Relaxed crystal structures

Cs2KAuGe4 (Pmmn), relaxed in r2SCAN:
{"group": "Pmmn", "origin": 2, "cell": {"a": 6.792, "b": 13.552, "c": 6.106}, "sites": [["Cs", "4e", 0.25, 0.0113, 0.1777], ["K", "2a", 0.25, 0.25, 0.5544], ["Au", "2b", 0.25, 0.75, 0.3204], ["Ge", "4e", 0.25, 0.6492, 0.6848], ["Ge", "4f", 0.5486, 0.25, 0.0453]]}

PrCo2Ge2 (I4/mmm), no spin, relaxed in r2SCAN:
{"group": "I4/mmm", "cell": {"a": 3.999, "c": 10.356}, "sites": [["Pr", "2a", 0, 0, 0], ["Co", "4d", 0, 0.5, 0.25], ["Ge", "4e", 0, 0, 0.3658]]}

LaScPd2Ge2 (P-3m1), relaxed in r2SCAN:
{"group": "P-3m1", "cell": {"a": 4.389, "c": 7.171}, "sites": [["La", "1a", 0, 0, 0], ["Sc", "1b", 0, 0, 0.5], ["Pd", "2d", "1/3", "2/3", 0.3214], ["Ge", "2d", "1/3", "2/3", 0.7154]]}
